Relaxed surfaces of Nb3Re2C (P4132)

Miller indices refer to the conventional cell with roughly a = 7.1 Å. A slab's termination, or an adsorbate's site, needn't be the most stable one. Unless it was free, the lattice is the bulk crystal's, which may come from another functional.

A (100) slab (8 C, 24 Nb and 16 Re atoms), relaxed in r2SCAN with the first 16 atoms held:
48
Lattice="7.1012 0 0 0 7.1012 0 0 0 28.3812" pbc="T T F"
Re 4.81 4.81 11.899
Nb 0.301 6.214 12.115
Nb 6.801 2.663 12.716
Re 2.292 1.259 12.932
Nb 5.025 0.301 13.303
C 0.888 4.438 13.303
Re 4.067 3.034 13.674
Nb 2.663 5.627 13.89
Nb 6.214 5.025 14.491
Re 0.516 0.516 14.707
Nb 1.475 3.25 15.078
C 4.438 6.214 15.078
Re 5.842 2.292 15.45
Nb 3.25 0.888 15.665
Nb 3.851 4.438 16.267
Re 1.259 5.842 16.482
Nb 6.487 4.993 7.514
C 4.838 6.116 7.848
Re 0.341 0.432 8.028
Nb 3.25 0.371 8.405
Re 5.775 2.479 8.441
C 3.741 2.478 8.461
Nb 1.632 3.011 8.501
Nb 3.948 4.58 9.099
Re 1.371 5.644 9.381
Nb 5.719 6.732 9.865
Re 6.654 3.948 10.18
Nb 1.015 1.277 10.427
Nb 4.316 2.012 10.839
Re 3.102 6.576 11.144
C 6.191 0.971 11.491
Nb 2.106 3.873 11.606
Nb 5.657 6.779 16.775
C 2.641 2.58 16.891
Re 6.653 4.076 17.237
Nb 0.765 1.538 17.542
Nb 4.565 2.274 17.955
Re 3.103 6.704 18.202
Nb 2.168 3.92 18.516
Re 4.922 5.007 19
Nb 0.397 6.072 19.283
Nb 5.183 0.54 19.88
C 0.19 1.072 19.92
Re 2.225 1.072 19.94
Nb 6.801 3.179 19.977
Re 3.891 3.118 20.353
C 1.287 4.536 20.533
Nb 2.936 5.659 20.868

A (211) slab (16 C, 48 Nb and 32 Re atoms), relaxed in r2SCAN with the first 38 atoms held:
96
Lattice="10.0427 0 0 0 12.2997 0 0 0 26.6101" pbc="T T F"
Re 5.021 12.002 11.126
Nb 9.202 7.34 11.248
Re 3.241 3.802 11.311
Re 7.532 0.131 11.733
C 0 2.562 11.733
Nb 5.852 2.562 11.733
Re 7.532 4.994 11.733
Nb 1.68 8.712 11.733
C 7.532 8.712 11.733
Re 3.241 1.323 12.154
Nb 9.202 10.084 12.218
Re 5.021 5.423 12.339
Nb 0.415 0.512 12.463
C 1.255 10.762 12.458
Re 4.291 7.902 12.761
Nb 2.096 5.984 12.943
Nb 6.277 10.084 12.937
Nb 8.372 2.562 13.188
Nb 3.351 10.762 13.177
Nb 1.255 3.24 13.428
Nb 7.117 7.34 13.422
Re 9.313 5.423 13.604
Nb 5.436 0.512 13.901
C 6.277 2.562 13.907
Re 0 7.902 14.025
Nb 4.181 3.24 14.147
Re 8.262 12.002 14.21
Re 2.511 0.894 14.632
C 2.511 4.612 14.632
Nb 6.702 4.612 14.632
Re 2.511 8.331 14.632
Nb 0.83 10.762 14.632
C 5.021 10.762 14.632
Nb 4.181 5.984 15.117
Re 8.262 9.523 15.053
Re 0 1.323 15.238
C 6.277 6.662 15.357
Nb 5.436 8.712 15.362
Nb 8.181 10.525 7.608
Nb 1.108 11.722 7.836
C 6.2 10.727 7.947
Re 9.239 1.08 7.995
Nb 5.528 8.526 8.226
Re 0 3.791 8.486
C 6.627 6.614 8.533
Re 8.246 7.997 8.507
Nb 4.205 11.279 8.53
C 2.609 0.48 8.662
Nb 0.8 6.948 8.915
Re 2.64 9.119 8.938
Nb 6.614 0.498 9.002
Re 2.585 4.309 9.069
Re 8.255 5.54 9.244
Nb 4.048 1.852 9.436
C 6.113 2.558 9.361
Re 0.072 9.547 9.393
Nb 5.675 4.601 9.464
Nb 1.133 1.859 9.811
Re 9.257 11.962 9.931
Nb 8.226 2.747 10.075
Nb 7.029 10.097 10.094
Nb 3.294 6.587 10.217
Nb 2.14 11.514 10.594
Nb 6.272 7.365 10.677
Re 4.304 9.44 10.739
Nb 0.374 4.573 10.964
C 1.251 6.661 11
Re 9.343 3.858 15.634
Nb 1.237 5.936 15.671
Nb 7.184 1.803 15.794
Nb 3.312 10.711 16.066
Nb 8.278 6.707 16.181
Nb 2.037 3.219 16.281
Nb 6.236 11.46 16.308
Re 4.285 1.336 16.453
Nb 0.535 8.686 16.912
Re 5.084 3.787 16.967
Nb 9.128 11.471 16.978
C 1.152 10.718 17.132
Re 3.164 7.823 17.166
Nb 1.669 0.535 17.426
Re 7.664 4.219 17.378
Re 7.751 9.028 17.413
Nb 5.785 6.526 17.484
Nb 9.275 2.018 17.847
C 1.594 6.676 17.839
C 7.659 0.492 17.855
Re 3.241 5.337 17.853
Re 5.145 9.37 17.958
Nb 0.53 4.791 18.122
C 1.217 2.561 18.418
Re 4.311 12.146 18.448
Nb 6.152 1.78 18.482
Nb 2.678 10.099 18.624
Nb 3.186 2.747 18.795
Nb 6.732 11.14 18.964

A (110) slab (12 C, 36 Nb and 24 Re atoms), relaxed in r2SCAN with the first 30 atoms held:
72
Lattice="7.1012 0 0 0 10.0427 0 0 0 29.844" pbc="T T F"
Re 5.842 0.73 11.996
C 0.888 3.766 11.996
Re 3.034 6.802 11.996
Nb 1.475 1.67 12.411
Nb 0.301 5.862 12.411
Nb 0.888 8.787 12.826
C 2.663 0 13.252
Nb 6.214 3.341 13.252
Nb 2.663 4.191 13.252
C 6.214 7.532 13.252
Nb 4.438 8.787 13.677
Nb 3.851 1.67 14.092
Nb 5.025 5.862 14.092
Re 6.585 0.73 14.507
C 4.438 3.766 14.507
Re 2.292 6.802 14.507
Re 1.259 2.511 15.237
Re 0.516 5.021 15.237
Nb 6.801 7.947 15.347
Nb 2.076 9.628 15.347
Nb 5.627 2.926 16.177
Nb 3.25 4.606 16.177
Re 4.81 0 16.287
Re 4.067 7.532 16.287
Re 3.034 1.781 17.018
Re 5.842 5.751 17.018
C 0.888 8.787 17.018
Nb 0.301 0.84 17.433
Nb 1.475 6.692 17.433
Nb 0.888 3.766 17.848
Nb 0.492 1.176 7.795
Nb 0.924 4.234 8.043
C 6.147 2.529 8.145
C 2.868 5.025 8.131
Nb 6.484 8.227 8.407
Nb 2.469 9.269 8.481
Nb 4.376 3.678 8.673
C 4.504 8.744 8.764
Nb 5.035 0.743 9.131
Nb 3.728 6.663 9.113
Re 2.389 1.822 9.467
Re 6.616 5.829 9.597
Re 1.39 7.491 10.232
Re 0.454 10.035 10.205
Nb 6.817 2.85 10.323
Nb 2.07 4.547 10.379
Nb 5.623 7.993 11.147
Re 4.806 5.051 11.21
Nb 3.223 9.622 11.194
Re 4.111 2.517 11.265
Nb 6.147 8.392 18.199
Nb 2.717 9.178 18.228
C 6.22 2.511 18.335
C 2.662 5.017 18.315
Nb 4.437 3.756 18.744
Nb 4.984 0.895 19.134
Nb 3.958 6.61 19.091
Re 2.205 1.715 19.493
C 4.436 8.781 19.51
Re 6.688 5.812 19.576
Re 1.376 7.559 20.243
Re 0.483 9.905 20.236
Nb 6.829 2.849 20.441
Nb 2.011 4.726 20.374
Re 5.018 4.848 21.126
Nb 5.69 8.058 21.068
Nb 3.286 9.524 21.145
Re 3.812 2.584 21.252
C 1.729 2.845 21.395
Re 3.397 6.688 21.627
Re 5.56 0.877 21.775
Nb 1.166 1.078 22.276

A (111) slab (12 C, 36 Nb and 24 Re atoms), relaxed in r2SCAN with the first 24 atoms held:
72
Lattice="10.0427 0 0 5.0213 8.6972 0 0 0 26.4018" pbc="T T F"
Nb 1.68 0 11.49
C 7.532 0 11.49
Nb 9.202 1.455 11.49
C 1.255 2.174 11.49
C 6.277 6.523 11.49
Nb 4.181 7.242 11.49
Nb 6.277 1.695 12.168
Nb 3.351 2.414 12.168
Nb 5.436 4.588 12.168
Re 8.262 3.927 12.729
Re 12.553 5.192 12.729
Re 9.313 8.276 12.729
Re 10.043 5.798 13.158
C 5.021 2.899 13.54
Nb 10.873 2.899 13.54
Nb 7.117 6.529 13.54
Nb 12.138 7.967 13.54
Re 0 0 13.922
Re 2.511 0.607 14.35
Re 8.262 1.871 14.35
Re 4.291 6.22 14.35
Nb 5.436 1.21 14.912
Nb 3.351 3.384 14.912
Nb 6.277 4.103 14.912
Nb 3.777 1.43 7.438
Nb 6.916 2.556 7.438
Nb 4.371 4.712 7.438
Nb 11.419 4.673 8.271
Nb 8.38 5.169 8.271
Nb 10.329 7.552 8.271
C 5.588 1.097 8.352
C 3.178 3.309 8.352
C 6.298 4.291 8.352
Re 9.232 2.469 8.64
Re 13.331 6.761 8.64
Re 7.565 8.164 8.64
Re 0 0 8.899
Nb 7.361 0.572 9.462
Nb 1.836 2.037 9.462
C 10.043 5.798 9.451
Nb 5.867 6.089 9.462
Re 5.021 2.899 9.594
Re 4.357 0.46 10.212
Re 7.465 3.543 10.212
Re 3.241 4.693 10.212
Nb 10.435 4.117 10.841
Nb 8.391 6.299 10.841
Nb 11.302 6.978 10.841
Nb 9.184 4.359 15.516
Nb 11.718 5.774 15.516
Nb 9.226 7.261 15.516
C 11.312 3.598 15.612
C 7.503 5.799 15.612
C 11.313 7.997 15.612
Nb 10.375 1.744 16.3
Nb 6.365 7.537 16.3
Nb 13.388 8.113 16.3
Re 3.282 1.091 16.875
Re 7.457 2.297 16.875
Re 4.325 5.309 16.875
Re 5.021 2.899 17.235
Nb 12.123 3.773 17.61
Nb 7.249 5.009 17.61
Nb 10.756 8.612 17.61
C 0 0 17.689
Re 10.043 5.798 17.956
Re 9.57 3.322 18.272
Re 12.423 6.627 18.272
Re 8.135 7.445 18.272
Nb 1.596 0.897 18.725
Nb 8.468 0.934 18.725
Nb 5 6.867 18.725

A (310) slab (20 C, 60 Nb and 40 Re atoms), relaxed in r2SCAN with the first 44 atoms held:
120
Lattice="7.1012 0 0 0 22.4561 0 0 0 26.008" pbc="T T F"
Nb 2.663 11.047 10.949
Nb 0.301 12.917 10.944
Re 3.034 13.943 10.993
Re 2.292 19.557 10.993
Nb 4.438 21.705 11.139
C 2.663 0.561 11.32
Nb 1.475 2.431 11.315
Nb 3.25 16.847 11.505
Re 4.81 5.941 11.79
C 0.888 4.491 11.881
C 4.438 10.105 11.881
Re 1.259 8.656 11.973
Nb 6.801 20.206 12.257
Nb 5.025 12.165 12.447
C 6.214 14.035 12.443
Nb 0.888 15.348 12.624
Re 6.585 0.653 12.769
Nb 3.851 1.68 12.818
Nb 6.214 3.55 12.814
Re 5.842 17.495 12.769
Re 4.067 19.414 12.912
Nb 5.627 8.607 13
Nb 2.076 21.709 13.009
Re 0.516 10.902 13.096
Nb 2.663 4.31 13.194
Nb 0.301 6.18 13.19
Re 3.034 7.207 13.239
Re 2.292 12.821 13.239
Nb 4.438 14.968 13.384
C 2.663 16.281 13.565
Nb 1.475 18.15 13.561
Nb 3.25 10.11 13.751
Re 4.81 21.66 14.035
C 4.438 3.368 14.127
C 0.888 20.21 14.127
Re 1.259 1.919 14.218
Nb 6.801 13.469 14.503
Nb 5.025 5.428 14.693
C 6.214 7.298 14.688
Nb 0.888 8.611 14.869
Re 5.842 10.758 15.015
Re 6.585 16.372 15.015
Nb 3.851 17.399 15.064
Nb 6.214 19.269 15.059
Nb 6.756 11.367 7.942
Re 1.476 22.128 7.909
Nb 5.174 3.481 8.01
C 0.32 3.928 8.033
Nb 0.853 6.1 8.185
C 5.408 1.497 8.378
Re 6.109 8.221 8.355
Nb 5.603 21.857 8.447
Nb 2.115 12.584 8.536
Nb 6.629 17.028 8.512
Re 0.403 1.93 8.615
Re 4.543 10.309 8.594
Re 6.606 14.053 8.621
Nb 3.875 15.11 8.601
Re 2.338 3.78 8.784
Nb 2.625 17.802 8.785
Re 3.206 20.589 8.84
Nb 4.384 6.162 8.869
C 2.614 7.23 8.877
Nb 0.485 19.728 8.967
Nb 1.437 8.977 9.105
Nb 3.33 1.206 9.235
C 4.552 16.978 9.274
C 0.985 11.139 9.524
Re 4.705 12.626 9.527
Re 1.428 15.361 9.602
Nb 6.748 4.529 10.169
Nb 5.032 18.882 10.173
C 6.206 20.779 10.188
Nb 0.934 22.115 10.361
Re 5.79 1.74 10.524
Nb 3.887 8.444 10.516
Re 6.607 7.323 10.557
Nb 6.299 10.234 10.606
Re 4.046 3.733 10.661
Nb 2.071 6.038 10.769
Nb 5.69 15.432 10.762
Re 0.518 17.612 10.868
Re 4.069 12.703 15.14
Nb 5.621 1.822 15.239
Nb 2.139 14.883 15.246
Re 0.496 4.126 15.347
Nb 2.749 20.082 15.403
Re 3.056 0.536 15.451
Re 2.239 6.12 15.484
Nb 0.337 21.871 15.492
Nb 4.485 8.2 15.647
Nb 3.197 3.331 15.839
C 2.656 9.537 15.82
Nb 1.481 11.433 15.835
Re 4.979 14.954 16.406
Re 1.154 17.689 16.481
C 4.536 19.176 16.484
C 1.002 13.338 16.734
Nb 6.881 6.653 16.773
Nb 4.988 21.338 16.903
Nb 4.036 10.588 17.041
C 6.165 0.629 17.131
Nb 0.833 1.698 17.139
Re 5.888 4.08 17.224
Re 6.757 9.726 17.168
Nb 6.175 12.514 17.223
Re 3.954 5.929 17.393
Nb 0.324 15.206 17.407
Re 3.055 16.263 17.387
Re 0.993 20.006 17.414
Nb 3.079 13.288 17.496
Nb 5.666 17.732 17.472
C 1.857 6.363 17.63
Nb 2.052 8.459 17.561
Re 2.558 22.095 17.653
Nb 4.403 1.759 17.823
C 3.87 3.931 17.975
Nb 1.623 4.379 17.998
Re 5.027 8.188 18.099
Nb 3.205 18.948 18.066

A (210) slab (16 C, 48 Nb and 32 Re atoms), relaxed in r2SCAN with the first 38 atoms held:
96
Lattice="7.1012 0 0 0 15.8788 0 0 0 27.3233" pbc="T T F"
Nb 4.438 7.011 11.372
C 2.663 8.336 11.366
C 0.888 12.306 11.366
Re 2.292 4.865 11.532
Re 0.516 2.945 11.662
Nb 5.627 0.659 11.891
Re 3.034 15.186 12.326
Nb 3.25 2.254 12.423
Nb 6.214 11.506 12.423
Nb 0.301 14.163 12.423
Nb 6.801 5.686 12.691
Nb 3.851 9.655 12.691
Nb 2.663 12.312 12.691
Re 6.585 8.632 12.788
Nb 2.076 7.28 13.223
Re 4.067 4.995 13.452
Re 5.842 3.074 13.582
Nb 0.888 0.928 13.742
C 4.438 11.512 13.748
C 6.214 15.482 13.748
Re 1.259 10.09 14.044
Nb 5.025 13.631 14.017
Re 4.81 7.376 14.246
Nb 1.475 3.835 14.273
Nb 4.438 0.659 14.548
C 2.663 1.985 14.542
C 0.888 5.955 14.542
Re 2.292 14.392 14.708
Re 0.516 12.472 14.837
Nb 5.627 10.187 15.067
Re 3.034 8.835 15.502
Nb 6.214 5.154 15.598
Nb 0.301 7.811 15.598
Nb 3.25 11.781 15.598
Nb 3.851 3.304 15.867
Nb 2.663 5.961 15.867
Nb 6.801 15.213 15.867
Re 6.585 2.281 15.964
Nb 1.219 13.364 7.433
Nb 4.962 10.756 7.751
C 6.296 13.347 7.911
C 2.662 14.792 8.049
Re 1.374 7.001 8.072
Re 4.802 4.211 8.167
Nb 1.3 0.485 8.269
C 5.391 8.856 8.315
Nb 4.227 13.376 8.317
Re 2.326 11.138 8.424
Re 0.395 9.378 8.557
Nb 5.674 6.794 8.726
Nb 5.96 1.868 9.232
Re 3.096 5.646 9.151
Nb 3.305 8.644 9.193
C 0.865 2.381 9.428
Nb 2.913 2.794 9.438
Nb 0.421 4.536 9.379
Re 6.434 14.82 9.388
Nb 6.86 11.942 9.513
Nb 3.798 0.028 9.562
Nb 1.977 13.715 10.088
Re 4.052 11.361 10.323
Re 5.742 9.375 10.429
Nb 0.936 7.257 10.525
C 4.424 1.924 10.639
C 6.282 5.961 10.601
Re 1.218 0.618 10.822
Nb 5.047 4.152 10.832
Nb 1.452 10.121 11.126
Re 4.803 13.741 11.09
Nb 2.137 0.824 16.403
Re 4.046 14.503 16.628
Re 5.879 12.587 16.685
Nb 0.94 10.442 16.835
C 4.434 5.178 16.926
C 6.22 9.159 16.956
Nb 4.934 7.372 17.199
Re 1.21 3.77 17.287
Re 4.973 1.033 17.488
Nb 1.484 13.385 17.48
Nb 4.418 10.182 17.798
C 2.586 11.489 17.766
Re 2.195 7.978 17.937
Re 0.403 6.117 18.024
C 0.994 15.398 18.13
Nb 5.591 3.975 18.239
Re 3.111 2.477 18.363
Nb 0.304 1.482 18.484
Nb 3.16 5.387 18.629
Nb 6.157 14.643 18.651
Nb 6.883 8.865 18.926
Nb 3.925 12.749 18.856
Nb 3.034 15.497 18.867
Re 6.461 11.912 18.951
Re 5.523 6.619 19.546
Nb 1.864 10.595 19.519
Re 3.826 8.521 19.625

A (221) slab (20 C, 60 Nb and 40 Re atoms), relaxed in r2SCAN with the first 36 atoms held:
120
Lattice="10.0427 0 0 5.0213 15.064 0 0 0 26.6154" pbc="T T F"
Re 2.511 4.291 11.161
Nb 9.202 8.224 11.337
Nb 5.436 5.025 11.537
C 11.298 7.532 11.532
Re 9.313 1.324 12
C 5.021 12.972 12.124
Nb 10.873 12.972 12.124
Re 4.291 9.556 12.248
C 6.277 3.348 12.716
Nb 10.458 5.855 12.711
Nb 4.181 2.656 12.912
Re 7.532 6.588 13.087
Nb 7.117 9.479 13.112
Nb 6.277 14.504 13.117
Re 8.262 12.203 13.184
C 2.511 1.255 13.308
Nb 6.702 1.255 13.308
Nb 8.372 3.763 13.303
Re 5.021 7.289 13.335
Re 10.043 10.286 13.28
Nb 13.394 13.812 13.312
Re 3.241 5.371 13.431
Nb 1.255 3.071 13.499
Nb 12.138 8.096 13.503
Re 12.553 10.986 13.528
Nb 9.202 14.919 13.704
Nb 5.436 11.72 13.904
C 11.298 14.227 13.899
Re 9.313 8.019 14.367
Nb 5.852 4.603 14.491
C 10.043 4.603 14.491
Re 9.313 1.187 14.615
C 6.277 10.043 15.083
Nb 10.458 12.55 15.078
Nb 4.181 9.351 15.279
Re 7.532 13.283 15.454
Nb 5.52 14.218 7.599
Re 9.391 11.287 7.765
Nb 5.207 7.552 8.169
C 7.619 2.848 8.368
Nb 12.233 11.176 8.421
Nb 9.147 4.361 8.518
Re 12.427 8.437 8.483
Nb 6.249 1.282 8.55
Nb 1.917 2.703 8.578
Re 9.942 9.014 8.648
Re 4.944 11.858 8.619
Re 13.139 13.947 8.555
Nb 6.19 4.507 8.747
Re 7.483 12.484 8.735
Nb 8.18 15.024 8.741
Re 8.158 7.009 8.799
Nb 7.188 9.716 8.826
C 1.206 0.726 8.902
Nb 3.344 5.339 8.881
Nb 9.216 1.517 9.08
Nb 10.494 13.271 9.143
C 11.289 4.57 9.177
Re 4.391 9.611 9.532
Nb 10.883 6.587 9.677
Re 4.295 2.715 9.772
C 5.151 6.237 9.752
C 11.371 11.721 10.332
Nb 5.428 14.187 10.358
Nb 9.222 11.02 10.588
Re 12.511 14.95 10.722
Nb 7.169 2.87 10.766
Re 10.093 3.618 10.842
Nb 6.279 7.815 10.842
Re 4.99 0.535 10.946
Re 8.24 5.548 10.855
Nb 3.386 7.182 10.91
C 7.537 9.625 10.928
Nb 11.745 9.609 10.939
Nb 13.473 12.058 10.974
Nb 2.024 1.399 11.116
Nb 6.293 11.449 11.139
Re 8.246 13.706 11.075
Nb 2.073 1.118 15.496
Re 3.281 3.882 15.509
Nb 11.316 6.143 15.487
Re 5.008 1.979 15.66
Nb 8.438 5.483 15.686
C 12.594 7.923 15.665
Nb 6.748 8.01 15.657
Nb 11.273 9.718 15.746
Nb 8.419 10.401 15.711
Re 13.248 12.031 15.76
Re 5.071 13.971 15.785
Re 7.54 2.612 15.881
Nb 12.197 14.711 15.861
Nb 4.247 6.54 16.139
C 6.347 5.911 16.22
Nb 10.559 3.398 16.468
Re 9.322 14.838 16.811
Nb 5.8 11.037 16.888
C 10.224 11.328 16.871
Re 9.409 7.892 17.063
C 6.272 13.012 17.435
Nb 9.222 0.998 17.526
Nb 5.655 4.173 17.511
C 1.225 1.679 17.623
Re 2.39 5.03 17.743
Nb 8.362 12.216 17.729
Nb 12.201 7.967 17.763
Re 13.078 10.611 17.844
Re 9.892 5.619 17.948
Nb 11.201 13.093 17.884
Nb 3.213 2.543 18.027
Re 8.17 3.638 18.012
Re 4.903 8.756 17.983
Nb 6.992 14.869 18.042
Re 7.515 9.188 18.101
Nb 14.159 13.205 18.111
Nb 6.175 1.215 18.153
Nb 6.944 6.57 18.157
C 12.669 14.705 18.275
Nb 10.2 10.052 18.475
Re 4.171 6.495 18.744
C 5.036 2.744 18.934
